Relaxed structures from a DFT study of the Al-terminated θ-CuAl2(110) / 6 atomic planes of rock-salt TiN(001) / Al-terminated θ-CuAl2(110) junction

They can include metastable forms and reference structures, such as a clean host or a free molecule. Learned potentials proposed many of the starting structures, and made any amorphous part.

The stack (Al106Cu63N72Ti72), relaxed in r2SCAN under constraints:
313
Lattice="8.3926 0 0 -4.0501 12.3561 0 0 0 49" pbc="T T F"
Al 7.694 1.968 6.5
Al 3.527 4.439 6.5
Al -0.64 6.91 6.5
Al 3.585 9.382 6.5
Al -0.582 11.853 6.5
Cu 3.498 1.968 7.248
Cu -0.669 4.439 7.248
Cu 3.556 6.91 7.248
Cu -0.611 9.382 7.248
Cu 3.615 11.853 7.248
Cu 5.581 0.732 7.256
Cu 1.414 3.204 7.256
Cu 5.64 5.675 7.256
Cu 1.473 8.146 7.256
Cu -2.694 10.617 7.256
Al 1.385 0.732 8.004
Al 5.61 3.204 8.004
Al 1.443 5.675 8.004
Al 5.669 8.146 8.004
Al 1.502 10.617 8.004
Al 4.14 0.678 9.357
Al 7.023 0.787 9.357
Al -0.027 3.149 9.357
Al 2.855 3.258 9.357
Al 4.198 5.62 9.357
Al -1.312 5.729 9.357
Al 0.031 8.091 9.357
Al 2.914 8.2 9.357
Al 4.257 10.563 9.357
Al -1.253 10.672 9.357
Al 1.385 0.732 10.711
Al 5.61 3.204 10.711
Al 1.443 5.675 10.711
Al 5.669 8.146 10.711
Al 1.502 10.617 10.711
Cu -0.656 4.452 11.443
Cu 5.634 5.647 11.427
Cu -2.684 10.658 11.442
Cu 5.548 0.695 11.483
Cu 3.497 1.959 11.489
Cu 1.443 3.229 11.479
Cu 3.545 6.85 11.469
Cu 1.469 8.151 11.46
Cu -0.601 9.449 11.465
Cu 3.599 11.844 11.477
Al 7.689 1.97 11.937
Al -0.661 6.934 11.993
Al 3.606 9.352 11.973
Al 3.561 4.408 12.254
Al -0.616 11.88 12.355
Al 4.999 6.989 13.538
Al -2.025 9.311 13.542
Al 4.879 2.045 13.626
Al 6.275 4.395 13.565
Al 0.78 4.452 13.57
Al 2.238 7.048 13.61
Al 0.743 9.363 13.607
Al -3.268 11.918 13.598
Al 2.156 11.913 13.634
Al 2.116 1.972 13.653
Al 7.708 1.983 14.506
Al 3.605 9.481 14.54
Al -0.638 6.944 14.565
Al 3.532 4.357 14.928
Al -0.489 12.028 15.055
Cu -0.644 4.286 15.615
Cu 1.465 5.817 15.602
Cu 5.668 5.791 15.626
Cu -2.687 10.454 15.644
Cu 1.532 10.543 15.677
Cu 3.653 11.996 15.651
Cu 5.647 0.965 15.816
Cu 3.409 2.053 15.962
Al 1.448 3.51 16.536
Al 5.617 3.473 16.513
Al 1.427 0.389 16.554
Al 3.575 6.363 16.639
Al 1.516 8.142 16.563
Al 5.684 8.115 16.588
Al -0.578 9.86 16.62
Cu -0.621 1.955 16.843
Cu -0.611 6.426 16.819
Cu 3.597 9.806 16.833
N 1.468 3.942 18.579
N 5.641 3.924 18.556
N 3.578 5.996 18.604
N -0.569 10.166 18.616
N -2.622 12.234 18.581
Ti -0.648 3.964 18.706
N -0.618 6.022 18.734
Ti 1.462 5.995 18.721
Ti 5.696 5.998 18.71
N 1.506 8.085 18.672
N 5.702 8.089 18.653
Ti -2.683 10.182 18.712
Ti 1.547 10.185 18.742
N 1.554 12.196 18.712
Ti 3.599 12.2 18.68
Ti 5.606 1.844 18.766
Ti 1.466 1.905 18.82
N 3.542 1.888 18.813
N 7.721 1.896 18.806
Ti 3.56 3.901 18.762
Ti -0.575 8.096 18.805
Ti 3.591 8.077 18.803
N 3.632 10.145 18.754
Ti -0.483 12.239 18.784
N 5.634 1.9 20.836
N -0.64 3.959 20.801
Ti 1.449 3.96 20.805
N 3.558 3.959 20.808
Ti 5.663 3.954 20.796
Ti -0.622 6.022 20.847
N 1.483 6.018 20.79
Ti 3.586 6.018 20.797
N 5.678 6.016 20.786
N -0.592 8.084 20.839
Ti 1.51 8.078 20.823
N 3.606 8.078 20.843
Ti 5.701 8.082 20.808
N -2.662 10.144 20.795
Ti -0.572 10.14 20.817
N 1.533 10.139 20.813
Ti -2.651 12.202 20.812
N -0.541 12.196 20.82
N 3.661 12.198 20.803
N 1.434 1.902 20.851
Ti 3.539 1.9 20.904
Ti 7.726 1.897 20.879
Ti 3.639 10.142 20.859
Ti 1.575 12.199 20.866
Ti 3.559 3.964 22.949
Ti 1.486 6.016 22.923
N 3.581 6.019 22.95
Ti 5.676 6.016 22.921
Ti -0.59 8.081 22.937
Ti -2.657 10.143 22.931
Ti 1.528 10.14 22.942
Ti -0.543 12.195 22.947
Ti 1.439 1.9 22.954
N 3.534 1.901 22.998
Ti 5.628 1.903 22.961
N 7.729 1.902 22.973
Ti -0.64 3.961 22.957
N 1.457 3.961 22.968
N 5.658 3.962 22.963
N -0.615 6.02 22.964
N 1.507 8.078 22.967
Ti 3.605 8.076 22.952
N 5.705 8.08 22.96
N -0.565 10.138 22.967
N 3.632 10.139 22.97
N -2.64 12.197 22.975
N 1.559 12.197 22.997
Ti 3.659 12.198 22.979
N 1.436 1.902 25.098
Ti 3.534 1.899 25.09
N 5.632 1.902 25.102
Ti 7.73 1.906 25.076
N -0.639 3.962 25.086
Ti 1.461 3.963 25.118
N 3.558 3.961 25.074
Ti 5.655 3.963 25.117
Ti -0.615 6.02 25.088
N 1.486 6.02 25.075
Ti 3.583 6.019 25.095
N 5.677 6.02 25.073
N -0.59 8.081 25.078
Ti 1.508 8.079 25.102
N 3.606 8.079 25.072
Ti 5.704 8.081 25.101
N -2.665 10.139 25.083
Ti -0.566 10.139 25.11
N 1.533 10.138 25.09
Ti 3.631 10.14 25.084
Ti -2.636 12.196 25.132
N -0.541 12.197 25.093
Ti 1.554 12.196 25.125
N 3.655 12.199 25.092
Ti 1.441 1.903 27.249
N 3.534 1.898 27.242
N 7.731 1.902 27.221
Ti -0.638 3.959 27.217
N 1.462 3.961 27.225
Ti 3.558 3.952 27.189
N 5.654 3.961 27.226
N -0.614 6.02 27.202
Ti 1.481 6.02 27.233
N 3.582 6.02 27.215
Ti 5.683 6.02 27.231
Ti -0.59 8.08 27.216
N 1.51 8.08 27.217
Ti 3.605 8.087 27.178
N 5.701 8.08 27.213
Ti -2.664 10.139 27.24
N -0.567 10.14 27.214
Ti 1.53 10.142 27.244
N 3.63 10.143 27.231
N -2.64 12.201 27.236
Ti -0.538 12.197 27.245
N 1.557 12.2 27.246
Ti 3.652 12.204 27.197
Ti 5.628 1.9 27.253
Ti -0.614 6.018 29.235
Ti 3.541 1.906 29.32
Ti 7.722 1.929 29.282
Ti 1.499 3.945 29.263
Ti 5.624 3.946 29.268
N 3.559 3.956 29.35
Ti 3.581 6.019 29.268
Ti 1.555 8.087 29.257
N 3.605 8.082 29.342
Ti 5.651 8.095 29.25
Ti -0.565 10.107 29.251
Ti 3.627 10.151 29.305
Ti -2.692 12.199 29.265
Ti 1.608 12.204 29.298
N 3.655 12.211 29.346
N 1.446 1.898 29.444
N -0.637 3.98 29.412
N 1.491 6.022 29.389
N 5.672 6.024 29.381
N -0.591 8.068 29.41
N -2.674 10.144 29.436
N -0.543 12.187 29.406
N 5.627 1.902 29.478
N 1.537 10.139 29.463
Cu 7.725 0.214 31.313
Al 1.45 6.001 31.301
Al 5.701 6.05 31.288
Al -0.546 11.986 31.315
Cu 3.635 3.839 31.366
Al -0.601 3.928 31.414
Al -0.625 8.105 31.391
Cu 3.567 8.239 31.375
Al -2.623 10.067 31.428
Al 1.313 1.915 31.457
Al 5.689 1.979 31.525
Al 1.569 10.018 31.465
Cu 3.455 1.568 32.63
Cu 3.581 6.021 32.615
Cu 1.514 12.139 32.633
Cu 1.498 4.091 32.659
Cu 5.789 4.22 32.706
Cu 1.359 7.848 32.714
Cu 5.711 7.929 32.684
Cu 3.693 10.56 32.663
Cu -2.587 12.139 32.683
Al -0.632 6.017 33.287
Al -0.448 10.295 33.403
Al 7.678 0.942 33.588
Al 3.646 3.664 33.838
Al 3.543 8.376 33.827
Al 2.13 1.038 34.745
Al 4.913 1.04 34.741
Al 2.057 5.94 34.654
Al 5.082 5.966 34.683
Al 0.635 3.363 34.788
Al -3.314 10.863 34.762
Al 2.223 10.881 34.76
Al 6.289 3.306 34.91
Al -1.924 8.394 34.917
Al 0.924 8.52 35.003
Al -0.613 5.931 36.016
Al -0.524 10.845 36.099
Al 7.698 1.001 36.236
Al 3.573 3.443 36.401
Al 3.609 8.406 36.392
Cu 3.515 0.928 36.879
Cu 1.441 2.208 36.884
Cu -0.639 3.497 36.91
Cu 5.686 4.753 36.922
Cu 3.586 5.921 36.884
Cu 1.494 7.085 36.927
Cu -2.658 9.676 36.905
Cu 3.643 10.908 36.911
Cu 1.548 12.101 36.931
Cu -0.574 8.372 36.96
Al 5.64 2.221 37.662
Al 1.473 4.692 37.662
Al 5.698 7.164 37.662
Al 1.531 9.635 37.662
Al -2.636 12.106 37.662
Al 0.002 2.167 39.016
Al 2.885 2.276 39.016
Al 4.228 4.638 39.016
Al -1.282 4.747 39.016
Al 0.061 7.109 39.016
Al 2.943 7.218 39.016
Al 4.286 9.581 39.016
Al -1.224 9.689 39.016
Al 0.119 12.052 39.016
Al 3.002 12.16 39.016
Al 5.64 2.221 40.369
Al 1.473 4.692 40.369
Al 5.698 7.164 40.369
Al 1.531 9.635 40.369
Al -2.636 12.106 40.369
Cu 3.527 0.986 41.125
Cu 1.443 2.221 41.117
Cu -0.64 3.457 41.125
Cu 5.669 4.692 41.117
Cu 3.585 5.928 41.125
Cu 1.502 7.164 41.117
Cu -0.582 8.399 41.125
Cu -2.665 9.635 41.117
Cu 3.644 10.871 41.125
Cu 1.56 12.106 41.117
Al 7.723 0.986 41.873
Al 3.556 3.457 41.873
Al -0.611 5.928 41.873
Al 3.615 8.399 41.873
Al -0.552 10.871 41.873

The stack (Al106Cu63N72Ti72), relaxed in r2SCAN under constraints:
313
Lattice="8.3926 0 0 -4.0501 12.3561 0 0 0 49" pbc="T T F"
Al 7.694 1.968 6.5
Al 3.527 4.439 6.5
Al -0.64 6.91 6.5
Al 3.585 9.382 6.5
Al -0.582 11.853 6.5
Cu 3.498 1.968 7.248
Cu -0.669 4.439 7.248
Cu 3.556 6.91 7.248
Cu -0.611 9.382 7.248
Cu 3.615 11.853 7.248
Cu 5.581 0.732 7.256
Cu 1.414 3.204 7.256
Cu 5.64 5.675 7.256
Cu 1.473 8.146 7.256
Cu -2.694 10.617 7.256
Al 1.385 0.732 8.004
Al 5.61 3.204 8.004
Al 1.443 5.675 8.004
Al 5.669 8.146 8.004
Al 1.502 10.617 8.004
Al 4.14 0.678 9.357
Al 7.023 0.787 9.357
Al -0.027 3.149 9.357
Al 2.855 3.258 9.357
Al 4.198 5.62 9.357
Al -1.312 5.729 9.357
Al 0.031 8.091 9.357
Al 2.914 8.2 9.357
Al 4.257 10.563 9.357
Al -1.253 10.672 9.357
Al 1.385 0.732 10.711
Al 5.61 3.204 10.711
Al 1.443 5.675 10.711
Al 5.669 8.146 10.711
Al 1.502 10.617 10.711
Cu 3.491 1.995 11.408
Cu 1.423 3.284 11.443
Cu 5.623 5.616 11.448
Cu -2.682 10.623 11.44
Cu 5.574 0.69 11.464
Cu -0.67 4.448 11.486
Cu 3.556 6.87 11.46
Cu 1.475 8.16 11.484
Cu -0.599 9.442 11.491
Cu 3.616 11.816 11.459
Al 7.699 1.962 11.975
Al -0.658 6.927 11.967
Al 3.611 9.367 12.13
Al 3.532 4.436 12.35
Al -0.61 11.881 12.281
Al 1.992 1.847 13.359
Al 4.847 1.985 13.443
Al 5.02 7.059 13.461
Al 2.282 7.013 13.578
Al -1.996 9.323 13.625
Al 0.788 9.338 13.618
Al -3.354 11.84 13.608
Al 2.182 11.866 13.608
Al 0.865 4.426 13.712
Al 6.236 4.406 13.684
Al -0.619 1.99 14.54
Al -0.712 6.704 14.528
Al 3.635 9.425 14.776
Al 3.372 0.101 14.975
Al 3.553 4.358 15.076
Cu 5.603 2.427 15.679
Cu 1.567 2.509 15.65
Cu 5.538 6.149 15.663
Cu 1.435 6.266 15.704
Cu -0.538 8.804 15.731
Cu -2.644 10.583 15.731
Cu 1.46 10.582 15.682
Cu 3.571 12.162 15.703
Cu -0.659 4.349 15.751
Al 5.626 8.391 16.839
Al 1.352 0.346 16.899
Al 5.545 0.298 16.935
Al 3.529 6.445 16.945
Al 1.606 8.449 16.9
Cu -0.643 2.131 16.987
Al 3.549 2.27 16.975
Cu -0.7 6.537 16.995
Al -0.584 10.739 17.045
Al 5.612 4.311 17.069
Al 1.474 4.358 17.059
Cu 3.589 10.149 17.05
N 1.387 0.229 18.897
N 5.597 0.224 18.923
N 3.56 6.388 18.945
N -2.703 8.466 18.884
N 1.478 8.471 18.916
Ti 7.688 0.216 19.049
N -0.681 2.285 19.019
N 3.514 2.3 18.951
N 1.433 4.347 18.969
N 5.643 4.345 18.976
N -0.635 6.413 19.008
Ti -0.616 8.463 19.046
N -0.584 10.538 18.954
N 3.611 10.513 19.015
Ti 3.49 0.261 19.108
Ti 1.366 2.279 19.098
Ti 5.667 2.273 19.106
Ti -0.657 4.351 19.088
Ti 3.538 4.351 19.13
Ti 1.424 6.424 19.087
Ti 5.694 6.423 19.084
Ti 3.592 8.439 19.084
Ti -2.735 10.521 19.062
Ti 1.565 10.526 19.091
Ti 1.393 0.228 21.109
N 3.49 0.227 21.146
Ti 5.587 0.229 21.114
N 7.686 0.225 21.126
N 1.413 2.288 21.141
Ti 3.512 2.285 21.147
N 5.615 2.288 21.145
N -0.659 4.348 21.138
Ti 1.441 4.348 21.124
Ti 5.635 4.348 21.126
N 1.462 6.407 21.131
Ti 3.562 6.41 21.14
N 5.662 6.407 21.131
Ti -2.704 8.467 21.112
N -0.611 8.471 21.117
Ti 1.482 8.465 21.115
N 3.586 8.466 21.138
N -2.684 10.524 21.114
Ti -0.586 10.528 21.114
N 1.514 10.524 21.123
Ti -0.681 2.281 21.184
N 3.538 4.348 21.153
Ti -0.634 6.417 21.166
Ti 3.613 10.52 21.163
Ti 3.54 4.347 23.245
Ti -2.68 10.526 23.23
Ti 1.51 10.526 23.237
N 1.39 0.227 23.268
Ti 3.488 0.228 23.255
N 5.589 0.23 23.271
Ti 7.687 0.227 23.279
N -0.683 2.288 23.282
Ti 1.417 2.29 23.26
N 3.514 2.287 23.285
Ti 5.611 2.288 23.255
Ti -0.661 4.349 23.256
N 1.438 4.348 23.281
N 5.638 4.348 23.288
N -0.634 6.409 23.279
Ti 1.463 6.406 23.253
N 3.563 6.406 23.274
Ti 5.661 6.405 23.251
N -2.707 8.466 23.264
Ti -0.613 8.47 23.257
N 1.488 8.466 23.261
Ti 3.59 8.464 23.269
N -0.587 10.526 23.268
N 3.613 10.524 23.268
Ti 1.398 0.224 25.416
N 3.489 0.229 25.389
Ti 5.58 0.231 25.418
N 7.686 0.229 25.388
Ti -0.687 2.29 25.392
N 1.415 2.286 25.377
Ti 3.518 2.289 25.423
N 5.611 2.289 25.403
N -0.659 4.347 25.397
Ti 1.442 4.348 25.431
N 3.538 4.346 25.398
Ti 5.633 4.346 25.443
Ti -0.634 6.403 25.401
N 1.465 6.406 25.386
Ti 3.562 6.403 25.409
N 5.66 6.406 25.394
Ti -2.705 8.469 25.41
N -0.609 8.467 25.369
Ti 1.488 8.466 25.4
N 3.588 8.465 25.384
N -2.684 10.525 25.388
Ti -0.588 10.528 25.416
N 1.513 10.527 25.364
Ti 3.615 10.526 25.383
N 1.392 0.227 27.533
Ti 3.49 0.228 27.524
N 5.585 0.222 27.533
Ti 7.683 0.224 27.494
N -0.686 2.288 27.548
Ti 1.4 2.288 27.497
N 1.44 4.352 27.539
N -0.633 6.413 27.524
Ti 1.459 6.414 27.527
N 3.563 6.404 27.51
Ti -0.618 8.475 27.482
N 1.491 8.465 27.542
Ti 3.598 8.466 27.495
N -0.588 10.531 27.541
Ti 1.528 10.518 27.492
N 3.615 10.524 27.55
N 3.515 2.282 27.559
Ti 5.625 2.278 27.563
Ti 3.55 4.343 27.561
N 5.638 4.345 27.554
Ti -0.669 4.354 27.553
Ti 5.669 6.414 27.551
N -2.707 8.472 27.558
Ti -2.698 10.527 27.555
Ti 3.539 6.405 29.548
Ti 5.584 0.161 29.591
N 7.683 0.217 29.577
Ti 1.391 0.286 29.594
Ti -0.62 2.267 29.631
N 1.416 2.294 29.633
Ti 3.456 2.277 29.603
Ti 1.462 4.303 29.59
Ti 5.614 4.312 29.612
Ti -0.604 6.513 29.584
Ti -2.674 8.499 29.648
N -0.609 8.5 29.622
Ti 1.465 8.507 29.629
N 3.593 8.46 29.589
Ti -0.54 10.496 29.581
N 1.51 10.511 29.632
N 3.489 0.22 29.724
N -0.662 4.364 29.657
N 1.46 6.412 29.693
N 5.67 6.41 29.714
Ti 3.551 10.496 29.653
N 5.612 2.253 29.768
N 3.542 4.333 29.768
N -2.685 10.552 29.76
Cu 7.666 0.197 31.525
Al -0.638 4.599 31.523
Cu 3.576 8.1 31.508
Al 3.489 0.175 31.799
Al 5.664 1.835 31.772
Al 3.544 4.664 31.76
Al 1.524 6.437 31.773
Al 5.617 6.433 31.754
Al -2.753 10.921 31.756
Cu 1.384 1.144 32.583
Cu -0.611 7.328 32.601
Cu 1.501 11.505 32.562
Cu 1.427 4.016 32.71
Cu 5.664 4.08 32.732
Cu -2.723 8.706 32.721
Cu 1.513 8.753 32.676
Cu 3.569 10.213 32.735
Cu -0.648 2.534 32.752
Al -0.559 9.987 33.156
Al 3.441 2.505 33.308
Al 7.648 0.182 33.846
Al 3.579 7.672 33.806
Al -0.632 5.142 33.974
Al 0.821 2.615 34.75
Al 2.241 5.246 34.725
Al 2.105 10.107 34.748
Al 2.09 0.107 34.774
Al 4.85 0.236 34.75
Al 6.232 2.61 34.777
Al 4.974 5.231 34.836
Al -2.054 7.539 34.806
Al 0.758 7.609 34.765
Al 5.046 10.109 34.781
Al 3.535 2.624 36.029
Al -0.633 10.112 35.95
Al 7.673 0.184 36.408
Al 3.59 7.585 36.4
Al -0.691 5.144 36.491
Cu 3.478 0.18 36.883
Cu 1.425 1.454 36.885
Cu -0.671 2.665 36.896
Cu 5.593 3.84 36.918
Cu 3.522 5.073 36.889
Cu 1.45 6.366 36.884
Cu -0.621 7.67 36.887
Cu -2.692 8.881 36.918
Cu 3.576 10.058 36.906
Cu 1.478 11.275 36.882
Al 5.589 1.422 37.648
Al 1.422 3.894 37.648
Al 5.648 6.365 37.648
Al 1.481 8.836 37.648
Al -2.687 11.307 37.648
Al -0.048 1.368 39.002
Al 2.834 1.477 39.002
Al 4.177 3.839 39.002
Al 7.06 3.948 39.002
Al 0.01 6.31 39.002
Al 2.892 6.419 39.002
Al 4.236 8.782 39.002
Al -1.275 8.89 39.002
Al 0.069 11.253 39.002
Al 2.951 11.362 39.002
Al 5.589 1.422 40.356
Al 1.422 3.894 40.356
Al 5.648 6.365 40.356
Al 1.481 8.836 40.356
Al -2.687 11.307 40.356
Cu 3.476 0.187 41.111
Cu 1.393 1.422 41.104
Cu -0.691 2.658 41.111
Cu 5.618 3.894 41.104
Cu 3.535 5.129 41.111
Cu 1.451 6.365 41.104
Cu -0.632 7.6 41.111
Cu -2.716 8.836 41.104
Cu 3.593 10.072 41.111
Cu 1.51 11.307 41.104
Al 7.673 0.187 41.859
Al 3.506 2.658 41.859
Al -0.661 5.129 41.859
Al 3.564 7.6 41.859
Al -0.603 10.072 41.859

The stack (Al108Cu64N72Ti72), relaxed in r2SCAN under constraints:
316
Lattice="8.3926 0 0 -4.0501 12.3561 0 0 0 49" pbc="T T F"
Al 0.694 0.155 6.5
Al 4.919 2.626 6.5
Al 0.752 5.097 6.5
Al 4.978 7.568 6.5
Al 0.811 10.04 6.5
Cu 4.89 0.155 7.248
Cu 0.723 2.626 7.248
Cu 4.949 5.097 7.248
Cu 0.781 7.568 7.248
Cu 5.007 10.04 7.248
Cu 2.807 1.39 7.256
Cu 7.032 3.861 7.256
Cu 2.865 6.333 7.256
Cu -1.302 8.804 7.256
Cu 2.923 11.275 7.256
Al 7.003 1.39 8.004
Al 2.836 3.861 8.004
Al -1.331 6.333 8.004
Al 2.894 8.804 8.004
Al -1.273 11.275 8.004
Al 1.365 1.336 9.357
Al 4.248 1.445 9.357
Al 5.591 3.807 9.357
Al 0.081 3.916 9.357
Al 1.424 6.278 9.357
Al 4.306 6.387 9.357
Al -2.743 8.749 9.357
Al 0.139 8.858 9.357
Al 1.482 11.221 9.357
Al 4.365 11.33 9.357
Al 7.003 1.39 10.711
Al 2.836 3.861 10.711
Al -1.331 6.333 10.711
Al 2.894 8.804 10.711
Al -1.273 11.275 10.711
Cu 2.799 1.311 11.445
Cu 0.731 2.596 11.414
Cu 2.853 6.328 11.441
Cu 4.892 0.148 11.49
Cu 7.04 3.901 11.467
Cu 4.948 5.135 11.462
Cu 0.77 7.511 11.493
Cu -1.304 8.789 11.488
Cu 5.008 10.078 11.461
Cu 2.941 11.336 11.452
Al 4.913 2.633 11.98
Al 0.827 10.026 11.97
Al 4.953 7.583 12.138
Al 0.781 5.07 12.268
Al 0.693 0.155 12.355
Al 2.229 2.741 13.373
Al -0.619 2.619 13.456
Al 3.543 9.883 13.458
Al 3.527 5.1 13.61
Al 6.381 5.085 13.609
Al -0.618 7.617 13.628
Al 2.167 7.615 13.633
Al -2.111 9.944 13.582
Al 3.363 0.159 13.717
Al 6.389 0.184 13.692
Al 4.851 2.596 14.546
Al 0.901 10.237 14.533
Al 4.933 7.521 14.787
Al 0.855 4.522 14.964
Al 0.676 0.223 15.084
Cu 2.672 2.056 15.658
Cu 7.017 2.131 15.684
Cu 4.996 4.779 15.709
Cu -1.282 6.352 15.689
Cu 2.82 6.353 15.739
Cu 0.711 8.141 15.743
Cu -1.245 10.651 15.716
Cu 3.044 10.782 15.667
Cu 4.887 0.236 15.758
Al 2.873 4.229 16.904
Al -1.318 4.274 16.938
Al -1.43 8.479 16.92
Al 2.943 8.544 16.852
Al 0.682 2.316 16.975
Cu 4.877 2.453 16.997
Cu 0.892 10.408 17.007
Al -3.345 10.489 16.957
Al 2.754 0.209 17.069
Al 7.008 0.258 17.082
Al 0.76 6.202 17.057
Cu 4.98 6.787 17.06
N 2.843 4.35 18.906
N -1.369 4.354 18.931
N -1.298 8.463 18.931
N 2.882 8.468 18.896
N 2.797 0.231 18.98
N 6.979 0.233 18.987
N 0.715 2.277 18.959
N 4.91 2.293 19.03
N 0.763 6.398 18.967
N 4.961 6.421 19.026
N -3.381 10.545 18.96
N 0.815 10.522 19.024
Ti 0.692 0.226 19.135
Ti 4.887 0.228 19.098
Ti 2.86 2.297 19.109
Ti 6.959 2.304 19.118
Ti 0.739 4.316 19.11
Ti 4.933 4.363 19.064
Ti -1.385 6.407 19.104
Ti 2.912 6.413 19.072
Ti 0.797 8.473 19.057
Ti 4.979 8.493 19.1
Ti -1.244 10.511 19.103
Ti 2.879 10.512 19.101
Ti 2.787 0.229 21.131
Ti 6.988 0.229 21.134
N 2.816 2.29 21.148
Ti -1.355 4.349 21.126
Ti 2.833 4.351 21.12
N 4.936 4.353 21.137
N -1.335 6.411 21.131
Ti 0.766 6.405 21.128
N 2.863 6.41 21.121
Ti -1.302 8.47 21.127
N 0.79 8.464 21.133
Ti 2.882 8.467 21.126
N -1.282 10.527 21.145
N 2.91 10.527 21.143
N 0.692 0.23 21.166
N 4.888 0.23 21.151
Ti 0.717 2.292 21.157
Ti 4.91 2.297 21.199
N 7.007 2.29 21.151
N 0.739 4.35 21.156
Ti 4.958 6.413 21.178
N 4.987 8.468 21.152
Ti -3.382 10.525 21.158
Ti 0.813 10.518 21.187
Ti -1.333 6.409 23.239
Ti 2.861 6.408 23.237
Ti 0.691 0.231 23.275
N 2.792 0.231 23.295
Ti 4.889 0.23 23.273
N 6.983 0.23 23.295
N 0.716 2.291 23.287
Ti 2.815 2.289 23.256
N 4.912 2.29 23.299
Ti 7.009 2.291 23.255
N -1.361 4.349 23.284
Ti 4.935 4.35 23.272
Ti 0.742 4.351 23.277
N 2.84 4.35 23.281
N 0.766 6.409 23.274
N 4.96 6.409 23.288
N -1.309 8.468 23.282
Ti 0.79 8.463 23.275
N 2.887 8.467 23.28
Ti 4.984 8.471 23.269
N -3.383 10.527 23.288
Ti -1.283 10.527 23.26
N 0.814 10.526 23.295
Ti 2.91 10.528 23.257
N 0.693 0.229 25.399
Ti 2.791 0.23 25.45
N 4.887 0.23 25.413
Ti 6.985 0.23 25.448
Ti 0.718 2.289 25.415
N 2.812 2.288 25.406
Ti 4.91 2.288 25.41
N 7.013 2.289 25.403
Ti -1.356 4.348 25.432
N 0.741 4.349 25.388
Ti 2.837 4.35 25.431
N 4.936 4.348 25.4
N -1.331 6.408 25.392
Ti 0.764 6.409 25.414
N 2.86 6.408 25.393
Ti 4.961 6.407 25.412
Ti -1.308 8.467 25.429
N 0.789 8.469 25.392
Ti 2.885 8.467 25.426
N 4.985 8.468 25.399
Ti -3.382 10.524 25.417
N -1.285 10.527 25.407
Ti 0.812 10.531 25.412
N 2.911 10.527 25.404
Ti 0.694 0.226 27.509
N 4.914 2.288 27.531
N -1.354 4.349 27.537
Ti 0.742 4.341 27.489
N 2.836 4.348 27.54
Ti 4.935 4.346 27.53
N 0.764 6.408 27.535
N 4.961 6.408 27.522
N -1.308 8.467 27.543
Ti 0.789 8.476 27.5
N 2.884 8.467 27.542
Ti 4.984 8.469 27.529
N -3.384 10.527 27.535
N 2.789 0.228 27.566
Ti 4.886 0.234 27.559
N 6.987 0.228 27.556
N 0.717 2.286 27.551
Ti 2.819 2.288 27.567
Ti 7.008 2.289 27.561
Ti -1.336 6.409 27.553
Ti 2.865 6.409 27.557
Ti -1.28 10.527 27.561
N 0.812 10.531 27.554
Ti 2.904 10.525 27.559
Ti 2.741 0.226 29.615
Ti 7.038 0.232 29.583
Ti 0.719 2.275 29.624
Ti 4.914 2.322 29.578
Ti -1.307 4.334 29.57
Ti 2.793 4.342 29.578
Ti 0.766 6.411 29.588
Ti 4.96 6.412 29.553
Ti -1.278 8.483 29.585
Ti 2.846 8.483 29.584
Ti -3.375 10.501 29.586
Ti 0.805 10.521 29.629
N 0.692 0.217 29.661
N 4.89 0.24 29.72
N 0.742 4.346 29.658
N 4.937 4.362 29.729
N -1.327 6.406 29.699
N 2.855 6.407 29.708
N 0.787 8.472 29.662
N 4.983 8.45 29.726
N 2.81 2.289 29.782
N 7.022 2.284 29.757
N -1.28 10.526 29.79
N 2.9 10.531 29.755
Al 4.894 0.433 31.63
Al -1.353 6.385 31.603
Al 2.898 6.432 31.62
Cu -3.376 12.206 31.627
Cu 0.774 4.183 31.69
Al 4.971 4.32 31.714
Al 4.943 8.505 31.73
Cu 0.7 8.582 31.68
Al 2.779 2.41 31.784
Al 6.969 2.367 31.754
Al -1.339 10.449 31.836
Al 3.036 10.519 31.763
Cu 2.834 0.285 32.948
Cu 0.766 6.4 32.931
Cu 0.897 10.848 32.944
Cu 6.935 0.286 32.999
Cu 0.656 1.857 32.979
Cu -1.363 4.517 33.005
Cu 2.98 4.584 33.029
Cu -1.45 8.212 33.023
Cu 2.839 8.353 32.967
Al 4.977 6.414 33.603
Al 4.787 2.103 33.73
Al -3.328 11.471 33.9
Al 0.801 4.04 34.141
Al 0.695 8.755 34.155
Al -0.739 6.45 34.996
Al 2.289 6.48 34.971
Al 2.125 1.536 35.079
Al 7.664 1.552 35.079
Al 3.712 9.046 35.105
Al -0.563 11.378 35.053
Al 2.221 11.377 35.06
Al 6.266 4.012 35.227
Al -1.941 9.111 35.232
Al 3.421 3.895 35.315
Al 4.956 6.481 36.332
Al 4.869 1.565 36.425
Al -3.353 11.409 36.548
Al 0.738 4.002 36.707
Al 0.774 8.965 36.718
Cu 2.797 0.308 37.247
Cu 0.703 1.502 37.226
Cu 7.004 2.736 37.22
Cu 2.852 5.325 37.244
Cu 0.758 6.488 37.199
Cu -1.341 7.656 37.236
Cu 4.985 8.915 37.227
Cu 2.904 10.204 37.2
Cu 0.831 11.481 37.196
Cu 4.92 4.041 37.273
Al 6.982 0.304 37.978
Al 2.815 2.775 37.978
Al -1.352 5.247 37.978
Al 2.874 7.718 37.978
Al -1.294 10.189 37.978
Al 1.345 0.25 39.331
Al 4.227 0.359 39.331
Al 5.57 2.721 39.331
Al 0.06 2.83 39.331
Al 1.403 5.192 39.331
Al 4.285 5.301 39.331
Al 5.629 7.664 39.331
Al 0.118 7.772 39.331
Al 1.462 10.135 39.331
Al 4.344 10.243 39.331
Al 6.982 0.304 40.685
Al 2.815 2.775 40.685
Al -1.352 5.247 40.685
Al 2.874 7.718 40.685
Al -1.294 10.189 40.685
Cu 2.786 0.304 41.433
Cu 0.702 1.54 41.441
Cu 7.011 2.775 41.433
Cu 4.928 4.011 41.441
Cu 2.844 5.247 41.433
Cu 0.761 6.482 41.441
Cu -1.323 7.718 41.433
Cu 4.986 8.954 41.441
Cu 2.903 10.189 41.433
Cu 0.819 11.425 41.441
Al 4.899 1.54 42.189
Al 0.732 4.011 42.189
Al 4.957 6.482 42.189
Al 0.79 8.954 42.189
Al -3.377 11.425 42.189
